Relaxed surfaces of AlIn9Sb2As8 (P-4)

Miller indices refer to the conventional cell with roughly a = 9.7 Å, c = 6.1 Å. A slab's termination, or an adsorbate's site, needn't be the most stable one. Unless it was free, the lattice is the bulk crystal's, which may come from another functional.

A (120) slab (3 Al, 24 As, 27 In and 6 Sb atoms), relaxed in r2SCAN+rVV10 with the first 20 atoms held:
60
Lattice="6.1233 0 0 0 21.6389 0 0 0 25.3841" pbc="T T F"
As 1.443 0.018 11.498
In 2.964 19.506 11.511
In 3.159 2.03 11.613
Sb 1.576 4.328 11.645
In 3.062 15.147 11.645
As 1.532 17.292 11.638
In 3.159 6.625 11.676
As 1.532 13.002 11.651
As 1.443 8.637 11.791
In 2.964 10.788 11.778
In 6.034 12.951 13.731
In 0.089 0.078 13.776
As 4.591 2.157 13.827
As 4.68 6.638 13.827
Al 0 8.656 13.808
As 4.68 10.673 13.79
As 4.591 15.154 13.79
In 0.089 17.233 13.841
Sb 4.547 19.475 13.808
In 6.034 4.36 13.886
Sb 1.353 17.345 6.908
As 1.399 4.303 7.045
As 1.321 13.005 7.021
As 1.282 8.56 7.067
As 1.236 0.037 7.29
In 2.5 10.776 7.682
In 2.652 6.471 7.792
In 2.732 15.069 7.758
In 2.707 19.6 7.838
In 2.615 2.158 7.898
In 6.122 4.275 9.308
Al 0.029 0.016 9.431
In 0.124 13.071 9.391
In 0.019 17.368 9.428
As 4.709 2.032 9.465
As 4.633 6.461 9.486
In 0.125 8.55 9.456
Sb 4.595 10.806 9.493
As 4.647 15.178 9.524
As 4.713 19.619 9.503
As 1.492 8.661 15.788
As 1.582 4.312 15.949
As 1.579 0.007 15.966
In 3.066 6.526 15.98
In 3.203 10.687 16.013
Sb 1.603 12.981 15.974
In 3.116 2.148 16.054
In 3.19 15.28 16.063
As 1.493 17.312 16.076
In 3.034 19.454 16.182
In 5.773 8.75 17.649
Al 5.711 17.314 17.587
In 5.685 21.554 17.619
In 5.753 4.23 17.676
In 5.587 13.061 17.744
As 4.428 2.082 18.36
As 4.381 10.827 18.397
As 4.498 15.364 18.368
As 4.545 19.312 18.362
Sb 4.348 6.505 18.528

A (100) slab (4 Al, 32 As, 36 In and 8 Sb atoms), relaxed in r2SCAN+rVV10:
80
Lattice="9.6772 0 0 0 12.2466 0 0 0 33.6944" pbc="T T F"
Sb 0.699 6.976 7.128
As 2.735 10.825 7.848
As 2.416 5.044 7.857
In 5.103 9.804 7.995
In 8.129 6.4 8.645
In 7.005 11.767 8.713
As 5.727 1.777 8.755
As 5.795 7.503 9.074
In 1.188 9.089 9.092
In 1.118 3.61 9.598
In 3.75 0.197 9.724
In 3.668 6.091 9.982
As 8.89 10.647 10.168
As 8.586 4.624 10.499
As 1.772 1.468 10.997
In 6.71 2.732 10.963
In 6.921 9.02 11.044
As 1.817 7.571 11.19
Sb 4.816 10.742 11.829
Al 9.676 12.201 11.947
Sb 4.801 4.504 11.992
Al 0.02 6.139 12.136
As 7.877 1.383 12.898
In 2.745 2.93 13.014
As 7.877 7.572 13.012
In 2.83 9.151 13.005
As 0.948 10.837 13.8
In 5.857 0.014 13.935
As 0.929 4.652 13.878
In 5.841 6.185 13.986
In 8.651 3.123 14.749
In 8.709 9.327 14.805
As 3.875 1.479 14.902
As 3.89 7.675 14.929
In 2.021 6.05 15.841
As 6.734 4.559 15.861
As 6.734 10.706 15.874
In 1.99 12.148 15.852
Sb 9.663 1.578 16.842
In 4.817 3.026 16.817
Sb 0.014 7.701 16.852
In 4.861 9.149 16.877
As 2.943 4.583 17.821
In 7.687 6.025 17.843
As 2.943 10.683 17.834
In 7.656 12.173 17.853
As 5.788 1.552 18.766
As 5.802 7.602 18.792
In 0.968 3.204 18.89
In 1.026 9.246 18.945
In 3.836 0.061 19.708
In 3.82 6.137 19.759
As 8.748 10.775 19.816
As 8.729 4.714 19.894
As 1.8 1.448 20.682
In 6.847 3.027 20.69
In 6.933 9.054 20.68
As 1.8 7.506 20.797
Al 9.657 0.016 21.558
Al 0.001 6.078 21.748
Sb 4.876 10.627 21.702
Sb 4.861 4.619 21.865
As 7.86 1.448 22.505
In 2.756 2.896 22.651
As 7.905 7.591 22.697
In 2.967 8.856 22.731
As 1.091 10.747 23.195
As 0.787 4.524 23.527
In 6.009 12.214 23.713
In 5.927 6.321 23.971
In 8.559 9.734 24.096
As 3.882 1.38 24.62
In 8.489 2.965 24.602
As 3.95 7.9 24.939
In 1.548 0.277 25.049
In 2.673 5.643 24.982
In 4.574 3.681 25.699
As 6.942 4.702 25.846
As 7.261 11.167 25.838
Sb 8.979 0.852 26.567

A (120) slab (6 Al, 48 As, 54 In and 12 Sb atoms), relaxed in r2SCAN+rVV10 with the first 56 atoms held:
120
Lattice="6.1233 0 0 0 43.2778 0 0 0 27.3365" pbc="T T F"
As 1.443 0.018 11.498
In 2.964 19.506 11.511
As 1.443 21.657 11.498
In 2.964 41.145 11.511
In 3.159 2.03 11.613
Sb 1.576 4.328 11.645
In 3.062 15.147 11.645
As 1.532 17.292 11.638
In 3.159 23.669 11.613
Sb 1.576 25.967 11.645
In 3.062 36.786 11.645
As 1.532 38.931 11.638
In 3.159 6.625 11.676
As 1.532 13.002 11.651
In 3.159 28.264 11.676
As 1.532 34.641 11.651
As 1.443 8.637 11.791
In 2.964 10.788 11.778
As 1.443 30.276 11.791
In 2.964 32.427 11.778
In 6.034 12.951 13.731
In 6.034 34.59 13.731
In 0.089 0.078 13.776
As 4.591 2.157 13.827
As 4.68 6.638 13.827
Al 0 8.656 13.808
As 4.68 10.673 13.79
As 4.591 15.154 13.79
In 0.089 17.233 13.841
Sb 4.547 19.475 13.808
In 0.089 21.717 13.776
As 4.591 23.796 13.827
As 4.68 28.277 13.827
Al 0 30.294 13.808
As 4.68 32.312 13.79
As 4.591 36.793 13.79
In 0.089 38.872 13.841
Sb 4.547 41.114 13.808
In 6.034 4.36 13.886
In 6.034 25.999 13.886
In 2.964 6.523 15.839
As 1.443 8.674 15.826
In 2.964 28.162 15.839
As 1.443 30.313 15.826
In 3.159 10.686 15.941
In 3.159 32.325 15.941
As 1.532 0.019 15.979
In 3.062 2.164 15.972
As 1.532 4.309 15.965
Sb 1.576 12.983 15.972
In 3.159 15.281 16.004
As 1.532 21.658 15.979
In 3.062 23.803 15.972
As 1.532 25.948 15.965
Sb 1.576 34.622 15.972
In 3.159 36.92 16.004
Sb 1.241 17.282 6.931
Sb 1.361 39.076 6.917
As 1.324 34.686 7.032
As 1.526 4.604 7.092
As 1.398 25.926 7.053
As 1.287 30.214 7.076
As 1.266 0.197 7.29
As 1.227 21.63 7.294
As 2.315 9.368 7.702
In 2.492 32.446 7.689
In 2.668 19.514 7.836
In 2.643 28.106 7.793
In 2.723 36.777 7.758
In 2.713 41.364 7.828
In 2.648 2.349 7.888
In 2.83 6.76 7.945
In 2.604 23.759 7.896
In 2.205 14.9 8.095
Sb 4.273 10.635 9.237
In 0.044 4.348 9.297
In 0.159 13.099 9.274
In 6.113 25.904 9.31
Al 0.04 0.093 9.426
In 0.275 8.783 9.448
As 4.502 15.104 9.442
Al 0.021 21.633 9.434
In 0.11 34.744 9.392
In 0.018 39.059 9.431
As 4.729 2.117 9.462
In 6.029 17.307 9.462
As 4.683 19.603 9.496
As 4.704 23.656 9.461
As 4.63 28.098 9.483
In 0.114 30.195 9.454
Sb 4.597 32.462 9.495
As 4.645 36.858 9.52
As 4.72 41.323 9.495
As 4.845 6.584 9.563
As 1.514 38.977 16.049
As 1.473 17.32 16.078
In 3.007 19.467 16.169
In 3.058 41.109 16.184
In 5.685 8.738 17.649
Al 5.678 17.306 17.573
In 5.625 21.551 17.614
In 5.686 30.311 17.648
In 5.664 4.247 17.659
In 5.544 13.062 17.725
In 5.668 25.847 17.657
In 5.647 43.228 17.674
In 5.583 34.501 17.799
As 4.862 37.043 18.041
Al 0.148 39.18 18.1
As 4.332 2.109 18.319
As 4.314 10.842 18.346
As 4.449 15.365 18.328
As 4.341 23.71 18.313
Sb 4.218 6.507 18.439
As 4.511 19.304 18.354
Sb 4.211 28.098 18.443
As 4.257 32.37 18.397
As 4.546 40.946 18.354
In 3.031 38.222 19.448
As 1.015 39.221 20.357

A (312) slab (5 Al, 40 As, 45 In and 10 Sb atoms), relaxed in r2SCAN+rVV10 with the first 20 atoms held:
100
Lattice="14.993 0 0 5.0016 17.6709 0 0 0 23.2753" pbc="T T F"
As 7.409 2.683 11.506
In 17.426 14.164 11.499
As 14.978 2.643 11.636
Sb 10.013 6.207 11.619
In 5.11 7.09 11.61
As 15.016 13.079 11.648
As 7.508 13.234 11.645
In 9.956 14.211 11.565
In 2.523 3.365 11.668
In 9.952 3.416 11.658
Sb 2.479 6.155 11.682
In 12.64 7.147 11.664
As 5.012 9.722 11.662
As 12.652 9.781 11.671
In 7.497 10.599 11.65
Al 14.993 10.599 11.65
As 17.481 16.799 11.657
In 7.389 0.049 11.771
In 14.96 0.009 11.768
As 9.903 16.853 11.777
Sb 12.357 9.895 6.908
As 2.304 6.226 7.042
As 9.842 6.245 6.985
Sb 4.803 9.794 6.953
As 14.818 2.785 7.086
As 7.395 13.359 7.069
As 15.085 13.429 7.147
As 17.315 16.7 7.108
As 9.802 16.918 7.067
As 7.203 2.903 7.263
In 7.042 0.35 7.749
In 14.537 0.261 7.689
In 4.619 7.135 7.797
In 12.126 7.237 7.769
In 7.254 10.87 7.784
In 14.807 10.926 7.807
In 9.675 14.409 7.788
In 2.143 3.742 7.852
In 9.586 3.801 7.863
Al 17.195 14.39 7.892
In 8.716 7.049 9.252
In 16.232 7.086 9.317
In 3.926 0.059 9.444
Al 6.254 3.538 9.444
In 13.766 3.515 9.415
As 18.725 13.238 9.374
In 6.281 13.994 9.402
In 13.819 13.959 9.428
In 16.373 17.663 9.396
As 11.273 2.627 9.481
As 3.908 2.701 9.501
As 6.278 6.024 9.483
As 13.769 6.162 9.489
As 8.793 9.686 9.521
In 3.721 10.567 9.471
In 11.308 10.566 9.474
As 11.272 13.225 9.476
Sb 13.744 16.745 9.523
Sb 6.304 16.782 9.485
As 16.201 9.731 9.663
As 16.183 9.736 13.673
As 3.804 2.483 13.794
As 11.296 2.597 13.769
In 6.274 3.501 13.783
In 13.777 3.536 13.842
As 6.291 6.156 13.794
As 8.746 9.695 13.817
Sb 3.772 13.246 13.776
Sb 11.245 13.206 13.847
As 6.409 16.836 13.836
As 13.783 16.761 13.831
As 13.726 6.196 13.883
In 11.294 10.409 13.902
In 3.742 10.455 13.887
In 13.883 14.103 13.856
In 6.397 14.186 13.88
In 16.285 17.625 13.909
Al 8.756 17.669 13.87
In 8.766 7.066 14.005
In 16.205 7.106 14.023
Al 12.182 7.294 15.393
In 14.672 0.131 15.547
In 7.1 0.183 15.501
In 2.257 3.783 15.471
In 9.806 3.869 15.496
In 4.666 7.297 15.472
In 14.603 10.816 15.459
In 7.124 10.883 15.491
In 17.032 14.381 15.617
In 9.504 14.468 15.59
As 9.688 17.018 16.056
As 10.087 6.368 16.203
As 12.39 9.582 16.169
As 4.845 9.788 16.204
As 17.323 16.893 16.242
Sb 7.344 2.838 16.341
As 2.404 6.278 16.25
As 14.748 13.315 16.254
As 7.251 13.378 16.268
Sb 14.805 2.791 16.39

A (130) slab (4 Al, 32 As, 36 In and 8 Sb atoms), relaxed in r2SCAN+rVV10 with the first 35 atoms held:
80
Lattice="6.1233 0 0 0 30.602 0 0 0 28.2078" pbc="T T F"
In 0.089 26.857 11.425
As 1.443 9.484 11.54
As 4.591 24.792 11.668
In 2.964 7.357 11.857
In 6.034 22.603 11.921
As 1.532 5.183 12.296
As 4.68 20.355 12.302
In 3.062 3.06 12.606
Al 0 18.361 12.606
As 1.532 0.938 12.916
As 4.68 16.367 12.909
In 6.034 14.12 13.29
In 2.964 29.366 13.355
As 4.591 11.931 13.544
As 1.443 27.238 13.672
In 0.089 9.865 13.787
In 3.159 25.23 13.842
Sb 4.547 7.651 14.136
Sb 1.576 22.952 14.136
In 3.159 20.673 14.43
In 0.089 5.436 14.485
As 1.443 18.665 14.6
As 4.591 3.37 14.728
In 2.964 16.537 14.917
In 6.034 1.181 14.982
As 1.532 14.363 15.356
As 4.68 29.536 15.363
In 3.062 12.241 15.666
Al 0 27.542 15.666
As 1.532 10.118 15.976
As 4.68 25.548 15.97
In 2.964 7.944 16.415
In 6.034 23.3 16.351
As 4.591 21.111 16.604
As 1.443 5.817 16.732
As 4.335 24.031 7.256
Sb 4.279 19.655 7.636
In 5.678 21.969 8.205
In 6.09 25.549 8.196
As 4.369 15.487 8.377
In 5.771 17.619 8.844
As 4.454 11.044 9.027
In 5.582 13.376 9.34
As 1.767 26.893 9.293
In 2.995 24.542 9.574
As 4.462 7.14 9.657
As 1.548 22.314 9.852
Al 5.644 9.212 10.08
In 3.053 20.125 10.179
As 4.34 2.781 10.278
In 5.606 5.013 10.684
In 3.204 16.004 10.72
As 1.485 18.039 10.654
Sb 4.309 28.919 10.845
Sb 1.592 13.752 11.076
In 5.666 0.726 11.213
In 3.18 11.467 11.314
In 3.08 3.592 16.876
In 0.125 19.081 16.899
In 2.651 29.809 16.992
Sb 4.586 16.853 17.182
Sb 1.252 1.551 17.507
In 2.549 25.641 17.496
In 0.125 14.64 17.597
As 4.635 12.542 17.768
As 1.182 27.817 17.809
In 6.115 10.384 18.148
In 2.59 21.411 18.251
As 4.657 8.159 18.45
Al 6.019 6.059 18.648
As 1.311 23.635 18.615
As 4.885 3.861 18.928
In 2.498 17.169 18.971
As 1.257 19.424 19.275
In 2.725 12.938 19.489
In 2.976 5.078 19.948
As 1.308 15.064 19.941
In 2.607 8.541 20.033
Sb 1.27 10.862 20.667
As 1.111 6.499 20.816
